Relaxed structures: amorphous Ge14S50Se36

A learned potential made each cell by melting and quenching, and DFT then relaxed it at 0 K.

A cell of the glass, with its volume free (Ge14S50Se36), relaxed in r2SCAN+rVV10:
100
Lattice="14.2171 0 0 0 14.2171 0 0 0 14.2171" pbc="T T T"
S 3.902 1.11 0.353
S 0.092 4.335 0.409
Ge 13.165 6.285 0.422
S 10.846 9.568 0.375
S 5.64 0.043 0.618
Se 7.825 6.489 0.636
Se 5.558 7.014 0.653
S 12.003 13.155 0.748
Se 14.139 13.61 0.894
S 12.689 3.198 0.959
Se 0.87 11.439 1.044
Se 7.423 10.744 1.132
S 9.126 0.934 1.28
Ge 7.022 1.711 1.295
Ge 9.2 9.371 1.861
Se 2.845 5.059 2.192
S 12.245 6.495 2.46
S 8.591 7.339 2.529
S 13.632 10.544 2.502
Se 5.023 5.699 2.608
Se 1.489 6.884 2.845
Ge 12.182 4.297 2.858
Ge 11.652 13.043 2.982
Se 4.267 11.445 3.142
Ge 9.72 1.744 3.3
S 10.012 3.961 3.255
Se 6.677 2.781 3.395
S 9.669 12.163 3.584
S 10.07 10.166 3.778
S 5.914 12.816 3.872
S 11.655 0.858 3.963
S 13.331 11.91 3.976
S 1.928 14.093 4.014
S 3.346 1.309 4.266
S 13.741 3.824 4.386
S 7.917 1.341 4.586
Ge 0.395 5.861 4.729
Se 2.657 12.095 4.695
Se 3.701 8.643 5.413
S 11.171 6.448 5.602
Se 5.537 5.084 5.679
Se 6.859 6.992 5.793
Se 13.115 7.381 5.91
S 5.927 12.585 5.872
S 2.033 5.448 6.201
Se 3.147 2.037 6.367
Se 7.727 11.441 6.487
Se 9.722 3.49 6.664
S 5.51 8.541 6.652
Se 9.215 13.235 6.661
Se 2.17 7.548 6.842
S 11.339 4.858 7.024
S 11.248 10.109 7.049
Se 5.237 1.662 7.421
Se 14.174 1.197 7.607
S 0.165 10.76 7.592
S 12.504 11.632 7.569
Ge 6.02 3.911 7.688
Se 8.219 3.921 8.514
S 8.384 14.187 8.506
Se 10.743 9.101 8.946
S 12.939 2.303 9.006
S 2.064 3.67 9.051
S 7.314 9.305 9.076
S 0.063 9.377 9.094
Se 3.437 10.364 9.136
S 1.198 14.096 9.112
S 5.127 5.103 9.403
Se 10.153 0.613 9.588
S 9.016 10.28 9.661
Se 5.005 11.921 10.018
Ge 0.292 3.262 10.326
S 10.284 5.388 10.273
Ge 3.804 3.656 10.421
Se 7.015 7.749 10.605
S 4.881 1.75 10.905
S 0.168 10.371 10.896
Se 0.068 14.162 10.921
S 13.91 5.338 10.974
Se 10.752 13.036 11.011
Ge 2.367 9.959 11.232
S 3.696 12.979 11.401
Se 8.647 4.831 11.617
Ge 11.886 4.943 11.778
S 2.515 7.789 11.888
S 0.768 1.814 11.978
S 11.425 2.738 11.96
S 7.416 12.311 12.03
Se 5.928 8.932 12.298
S 3.341 4.291 12.526
Se 9.873 9.377 12.593
S 9.567 2.961 12.716
Se 9.242 13.302 12.768
Se 3.254 11.406 12.919
Ge 4.665 2.537 12.991
Ge 7.731 10.327 13.043
S 11.254 6.13 13.51
S 1.923 8.01 13.846
Se 6.645 3.436 13.924
S 14.094 8.213 13.912

A cell of the glass, with its volume free (Ge14S50Se36), relaxed in r2SCAN+rVV10:
100
Lattice="14.2516 0 0 0 14.2516 0 0 0 14.2516" pbc="T T T"
S 3.575 5.408 0.249
S 10.769 6.016 0.443
Se 12.326 8.756 0.44
Se 6.961 9.072 0.421
S 12.297 4.615 0.49
Se 0.823 12.861 0.619
S 6.231 3.303 0.687
S 2.262 0.335 1.037
Se 10.606 10.18 1.069
Se 6.402 1.127 1.213
Se 8.399 3.564 1.263
Ge 1.726 4.706 1.278
Se 4.66 6.565 1.789
Se 0.768 6.659 2.272
S 8.667 12.312 2.318
Se 6.479 12.168 2.446
Ge 10.297 6.061 2.653
Se 7.983 1.816 2.906
S 2.135 3.203 2.879
Se 7.953 6.166 2.912
S 10.865 3.976 3.258
S 5.002 5.198 3.486
S 0.064 9.742 3.618
S 3.126 11.574 3.61
S 9.411 11.243 3.94
Se 11.378 7.678 3.993
Se 2.249 9.579 3.975
Se 5.835 13.818 4.01
Se 12.578 12.524 4.183
Se 14.244 5.822 4.336
Se 7.646 8.125 4.265
Ge 1.963 4.523 4.681
S 3.758 5.862 4.958
S 10.55 12.574 4.992
S 13.41 10.674 5.187
Ge 10.515 3.981 5.489
Ge 9.558 7.599 5.542
Ge 3.626 12.123 5.745
S 0.675 13.967 5.651
S 9.585 1.937 5.821
S 5.817 12.681 5.923
Se 12.782 3.647 6.156
Se 2.753 0.002 6.317
S 1.653 3.023 6.305
Se 7.504 2.259 6.367
S 9.279 5.55 6.482
Se 8.198 10.507 6.932
S 10.059 9.265 6.966
Se 3.15 10.282 7.177
Se 0.22 7.774 7.268
S 12.215 0.538 7.391
S 13.899 13.662 7.453
Se 5.028 4.08 7.709
S 2.167 6.892 7.774
S 12.534 2.476 8.025
Ge 2.764 3.608 8.157
S 7.815 1.885 8.596
S 6.016 7.497 8.704
S 3.797 11.535 8.921
Se 14.164 9.189 9.132
Se 7.411 10.527 9.144
S 12.139 6.002 9.168
S 7.968 7.375 9.232
Se 1.743 5.377 9.337
Ge 5.844 2.582 9.354
Se 4.347 0.742 9.487
S 2.097 12.486 9.492
S 8.156 5.354 9.626
S 2.523 1.988 9.679
S 8.554 12.244 10.063
Ge 12.919 7.645 10.474
S 11.995 12.093 10.512
Se 5.021 6.957 10.645
S 11.329 4.866 10.685
S 7.179 13.594 10.683
S 10.475 0.999 10.838
S 11.039 8.644 11.114
S 12.844 3.603 11.254
Ge 6.639 5.319 11.292
Se 1.452 11.458 11.394
S 14.105 0.636 11.512
S 5.945 3.214 11.492
Se 5.014 9.947 11.843
Ge 12.076 13.976 11.755
Ge 11.658 10.563 12.082
S 14.177 6.921 12.251
S 4.612 12.051 12.419
Ge 1.215 13.488 12.614
Se 9.733 2.019 12.693
Se 6.574 13.006 12.739
Ge 13.587 4.864 12.93
Se 3.137 0.532 13.223
Se 8.258 7.826 13.161
S 7.436 5.77 13.346
S 9.791 10.819 13.32
Se 13.604 10.349 13.441
S 0.95 3.56 13.752
S 4.949 8.957 13.799
S 9.643 0.189 13.891
S 11.636 13.93 13.975

A cell of the glass, with its volume free (Ge14S50Se36), relaxed in r2SCAN+rVV10:
100
Lattice="14.1388 0 0 0 14.1388 0 0 0 14.1388" pbc="T T T"
Ge 1.023 3.558 0.069
Ge 3.809 1.346 0.23
Se 5.284 6.785 0.285
S 4.465 3.267 1.155
S 3.808 8.045 1.381
S 7.167 1.266 1.477
Se 11.622 6.001 1.635
Se 3.721 13.563 1.639
Ge 13.015 10.268 1.69
S 14.132 8.294 1.884
S 8.346 7.385 2.077
Se 10.191 11.941 2.159
Se 0.603 4.345 2.335
Se 12.486 1.925 2.4
S 5.97 2.623 2.441
Se 7.358 9.29 2.413
S 10.295 1.647 2.459
S 0.272 11.829 2.592
S 2.077 10.892 2.652
S 11.141 10.095 2.928
S 12.787 7.338 3.051
Ge 5.239 8.383 3.089
S 9.611 3.368 3.334
Se 2.466 5.069 3.429
S 2.296 1.612 3.623
S 5.555 6.37 4.072
Se 9.094 6.665 4.054
S 3.174 3.137 4.557
S 4.717 9.936 4.603
Ge 12.982 1.747 4.713
Ge 2.486 10.098 4.73
Se 0.9 0.487 4.986
Se 7.292 1.41 5.42
Ge 9.399 2.54 5.418
Se 7.166 7.09 5.382
Se 1.482 8.083 5.416
Se 9.457 12.339 5.628
S 13.973 3.477 5.746
Se 12.605 5.183 5.785
S 11.112 1.132 5.867
Se 9.995 8.964 6.128
S 8.396 10.439 6.078
Se 13.625 8.963 6.41
Se 2.329 11.682 6.473
S 13.042 12.735 6.551
S 9.147 4.169 6.919
Ge 0.204 11.071 7.292
Ge 11.067 12.114 7.386
S 6.105 12.443 7.449
S 4.169 1.551 7.528
Ge 6.358 2.074 7.502
S 2.567 5.161 7.486
Ge 11.228 4.603 7.631
Se 6.111 4.391 7.949
Se 3.881 6.859 8.138
Se 11.122 9.839 8.068
S 5.499 10.616 8.198
S 0.567 1.566 8.398
Ge 3.915 3.614 8.439
S 10.798 6.536 8.695
S 2.492 8.415 8.852
S 11.752 2.951 9.064
Se 7.632 1.278 9.331
Ge 7.202 13.102 9.321
S 10.646 13.264 9.276
S 13.773 3.144 9.361
Se 12.807 7.081 9.431
Se 0.31 11.09 9.694
S 4.4 11.179 9.802
S 1.205 0.342 9.935
S 9.111 12.105 9.973
Se 7.799 7.124 10.182
S 13.842 13.13 10.285
Se 3.288 2.948 10.633
S 8.002 4.934 10.597
S 1.624 7.967 10.64
Se 5.797 7.825 11.137
Se 6.016 11.999 11.089
S 1.872 4.566 11.224
S 12.957 5.953 11.348
Se 9.708 4.655 11.922
Se 12.544 1.614 12.248
S 6.218 2.696 12.453
Se 2.654 8.666 12.485
S 5.25 0.908 12.65
S 9.205 0.876 12.571
S 2.812 12.112 12.74
S 13.075 7.288 12.874
S 2.311 5.093 13.129
S 1.607 10.503 13.146
S 6.403 8.269 13.237
S 11.048 0.462 13.371
Se 12.86 3.611 13.482
S 1.679 1.506 13.647
Se 12.405 11.177 13.673
Ge 8 2.351 13.813
Se 8.888 4.529 14.137
Se 11.172 7.496 14.052
Se 10.077 11.25 14.065
S 4.314 12.198 14.129

A cell of the glass, with its volume free (Ge14S50Se36), relaxed in r2SCAN+rVV10:
100
Lattice="14.1788 0 0 0 14.1788 0 0 0 14.1788" pbc="T T T"
S 11.17 3.87 0.422
S 13.152 7.069 0.428
S 11.018 10.877 0.536
Se 4.77 0.078 0.6
S 8.475 13.155 1.001
Se 8.268 9.621 1.313
Se 12.947 0.009 1.36
S 9.07 0.767 1.821
S 2.146 5.023 1.928
Se 4.938 10.137 1.945
Se 4.086 6.052 2.128
S 6.504 8.65 2.243
Se 6.142 3.051 2.458
S 1.945 1.605 2.738
S 1.741 12.189 2.683
Ge 3.852 0.444 2.779
S 11.225 8.4 2.928
Ge 0.521 14.082 2.963
S 9.453 9.124 3.238
S 13.459 3.804 3.386
S 5.377 4.889 3.444
Se 12.83 10.094 3.364
Se 11.413 11.863 3.618
Se 10.083 0.484 3.799
Ge 0.979 5.257 3.846
S 5.447 1.549 3.918
S 3.346 12.712 3.869
S 9.655 5.896 3.952
S 14.07 7.184 4.207
S 10.248 3.962 4.275
Se 13.475 0.05 5.021
S 12.144 3.887 5.014
S 8.378 11.384 5.121
S 8.727 0.939 5.48
Se 1.265 8.339 5.494
S 10.363 11.284 5.561
Se 2.393 4.763 5.679
S 7.079 6.842 5.716
S 9.159 6.846 5.717
S 0.255 1.783 6.008
S 5.563 13.381 6.05
Ge 7.789 13.204 6.285
Se 7.293 3.708 6.391
Ge 1.514 6.531 7.02
Se 2.566 11.633 7.002
S 13.503 10.97 7.126
S 6.508 5.678 7.264
S 12.303 7.053 7.28
S 1.061 0.903 7.667
Ge 4.762 12.057 7.684
Se 3.215 1.317 7.827
S 13.746 5.696 7.831
S 6.057 10.25 7.82
S 6.789 2.184 7.858
Se 11.846 12.104 8.108
S 8.449 13.064 8.43
Se 11.044 1.096 8.534
S 3.125 6.815 8.579
S 0.021 9.681 8.561
Se 10.4 3.295 8.956
Se 3.292 3.407 8.951
S 11.636 7.922 8.994
Se 8.11 8.003 9.055
Ge 1.702 11.03 9.166
Ge 7.387 11.27 9.288
Ge 8.133 2.804 9.592
S 4.826 13.207 9.65
Se 9.922 6.737 9.819
Se 13.988 2.487 10.133
Ge 12.786 12.636 10.22
Se 2.071 7.701 10.315
S 8.68 9.804 10.299
Se 0.95 12.98 10.343
Se 7.218 4.79 10.528
Se 3.122 9.767 10.597
Se 11.214 0.158 10.755
Ge 2.053 2.806 10.904
S 5.974 11.992 10.87
Se 7.854 0.982 11.13
S 11.975 10.825 11.275
S 12.294 5.491 11.533
Se 2.805 0.863 12.057
Ge 13.023 3.429 12.062
Se 5.89 3.665 12.196
S 2.003 4.473 12.428
S 6.743 7.417 12.429
Se 7.602 2.343 13.027
S 11.23 2.495 13.036
S 13.585 8.364 13.094
S 4.97 8.06 13.173
Ge 12.734 10.474 13.327
Ge 11.476 5.881 13.573
Se 9.831 12.469 13.593
Se 5.038 10.207 13.739
S 14.071 13.562 13.724
Se 0.516 3.504 13.751
Se 3.871 2.027 13.857
Se 7.905 6.215 13.93
S 0.4 11.598 13.935
S 9.815 7.319 14.062

A cell of the glass, with its volume free (Ge14S50Se36), relaxed in r2SCAN+rVV10:
100
Lattice="14.225 0 0 0 14.225 0 0 0 14.225" pbc="T T T"
Se 5.113 2.441 0.008
S 11.993 11.4 0.088
Ge 10.086 5.229 0.177
Se 11.628 6.932 0.821
S 6.689 11.327 0.768
S 8.079 5.887 0.853
S 10.681 3.217 1.038
Ge 0.607 4.111 0.982
Se 4.291 6.679 1.201
S 7.731 0.29 1.443
Se 9.667 13.487 1.7
Ge 8.318 10.18 1.789
S 12.703 12.206 1.796
S 2.564 3.513 1.9
S 1.864 11.217 2.067
Se 3.775 10.255 2.187
Se 1.205 0.284 2.607
S 7.817 1.923 2.704
S 13.728 4.768 2.818
Ge 2.878 5.529 2.78
Ge 8.607 6.785 2.83
Se 0.737 6.59 3.092
Se 10.973 6.864 3.072
S 7.459 8.661 3.213
Se 12.902 10.427 3.181
Se 9.372 11.727 3.246
Se 5.085 11.919 3.411
S 3.111 0.388 3.678
Se 0.749 11.029 4.03
Se 13.97 1.456 4.058
Se 3.804 8.031 4.072
Se 6.222 1.725 4.18
Se 7.544 5.239 4.278
S 4.014 5.725 4.646
Se 12.289 14.205 4.615
S 3.57 12.836 4.668
S 10.974 3.689 5.261
Se 6.887 14.114 5.543
Se 9.161 0.194 5.845
Ge 9.117 4.75 5.926
Se 3.49 9.235 6.039
Se 13.285 12.948 6.435
S 5.6 9.656 6.553
Se 10.796 10.695 6.674
Se 3.91 1.55 6.825
Se 0.026 4.049 6.918
S 9.94 6.576 6.942
S 1.914 0.374 7.077
S 6.316 7.823 7.096
S 7.925 3.515 7.349
Ge 11.899 3.802 7.291
Se 0.328 9.085 7.331
Se 8.688 10.634 7.494
Ge 9.114 1.648 7.735
S 11.598 12.569 7.71
S 10.894 5.518 8.421
S 3.553 5.814 8.405
S 0.333 10.95 8.465
Se 11.355 1.881 8.561
S 0.917 3.127 8.721
S 2.348 11.614 8.682
S 1.982 13.622 8.843
S 13.906 7.645 8.937
Se 4.654 1.807 8.972
Ge 5.204 7.243 8.985
S 6.06 0.071 9.28
S 8.957 9.266 9.357
Se 8.052 0.863 9.748
S 7.098 6.193 9.694
S 4.281 9.172 9.68
Ge 2.305 5.988 10.243
S 0.731 4.35 10.334
S 10.537 9.918 10.306
S 6.63 4.392 10.44
S 0.995 7.856 10.46
S 13.216 12.791 10.96
S 12.811 0.488 11.294
Se 7.805 11.769 11.339
S 9.959 11.759 11.354
S 4.649 11.684 11.752
S 3.863 5.812 11.857
Ge 4.357 9.428 11.894
S 12.081 4.377 12.132
S 10.068 4.888 12.187
Se 0.499 11.922 12.392
S 3.877 1.762 12.516
S 6.943 4.754 12.491
S 11.183 0.75 12.623
S 6.151 8.43 12.726
S 2.52 8.986 13.079
Se 2.712 14.219 13.148
Se 7.202 2.703 13.216
Ge 7.396 10.251 13.154
S 13.45 10.37 13.321
Ge 11.994 2.63 13.557
Se 0.633 5.943 13.646
Ge 2.839 6.8 13.582
S 4.117 12.576 13.55
Se 9.348 9.299 14.058
Se 14.198 2.083 14.178

A cell of the glass, with its volume free (Ge14S50Se36), relaxed in r2SCAN+rVV10:
100
Lattice="14.1311 0 0 0 14.1311 0 0 0 14.1311" pbc="T T T"
S 11.573 3.198 0.259
Ge 11.321 9.11 0.383
Se 6.919 12.645 0.464
Ge 4.549 12.4 0.626
Se 0.58 8.71 0.848
S 6.914 1.876 1.209
S 11.27 11.217 1.173
S 8.544 3.006 1.33
Ge 6.004 7.86 1.643
S 3.732 0.031 1.74
S 3.858 10.509 1.683
S 7.473 6.181 1.836
S 3.87 7.085 1.85
S 11.289 7.436 1.851
Se 14.004 13.711 2.029
Se 7.374 14.046 2.254
S 13.79 5.216 2.418
Ge 13.439 7.415 2.399
S 2.185 11.134 2.685
Se 2.174 2.884 2.811
S 6.588 9.598 2.976
S 8.566 9.118 3.214
Se 11.412 1.469 3.303
Ge 11.686 11.264 3.367
Ge 0.729 1.169 3.606
Ge 3.184 12.964 3.562
S 13.555 12.408 3.8
S 9.706 4.512 3.956
Ge 1.167 4.727 3.982
Ge 8.006 6.008 4.007
S 13.786 8.545 4.334
S 9.755 11.974 4.383
S 5.103 12.351 4.489
S 13.097 2.083 4.634
Se 5.197 3.819 4.609
Se 2.695 6.437 4.637
S 11.966 9.409 4.626
S 8.707 7.963 4.893
Se 9.84 1.218 4.998
S 6.153 1.861 5.04
S 2.014 14.129 5.05
Se 11.121 5.32 5.421
S 6.404 5.443 5.487
S 10.376 13.332 5.78
S 5.064 8.906 5.911
S 0.392 4.3 6.044
Ge 4.338 11.033 6.12
Se 1.991 10.723 6.261
Ge 1.837 5.852 6.79
S 5.829 1.482 7.012
Se 7.286 12.007 7.01
Se 10.722 4.095 7.41
S 0.675 7.502 7.722
S 8.059 9.983 7.73
S 13.386 11.195 7.66
S 4.416 8.276 7.766
Se 11.186 10.956 7.832
Se 7.871 1.828 7.916
Ge 2.279 9.043 7.904
Se 11.158 8.621 8.08
Se 5.218 12.003 8.081
Se 12.707 0.869 8.251
S 0.725 1.312 8.367
Se 3.088 4.659 8.415
Se 7.622 5.7 8.884
Se 10.039 5.611 9.002
S 1.757 13.813 9.135
Se 8.215 14.022 9.269
S 7.76 9.918 9.682
Ge 13.829 10.423 9.738
S 11.67 2.006 9.835
Se 4.648 2.14 10.048
Se 12.386 8.498 10.094
Se 2.012 10.05 10.071
Se 3.433 6.183 10.174
Se 9.543 11.01 10.633
Ge 3.071 0.506 10.768
S 7.306 6.429 10.914
S 8.749 0.9 11.18
S 12.838 11.883 11.188
S 4.602 13.03 11.195
Se 10.909 0.542 11.325
S 1.517 6.546 11.251
Se 13.602 3.893 11.564
S 5.651 2.012 12.064
Se 7.629 4.821 12.399
S 1.159 4.989 12.521
S 14.089 0.361 12.613
Se 11.745 4.713 12.725
Se 3.664 11.7 12.666
Se 2.032 1.078 12.83
S 5.655 3.881 12.832
Se 8.821 10.751 12.799
S 13.95 12.435 12.803
Se 4.035 8.066 12.886
Se 13.235 8.681 13.153
S 9.432 8.695 13.4
S 6.105 8.521 13.606
S 9.94 2.07 14.101
S 3.794 6.262 14.122
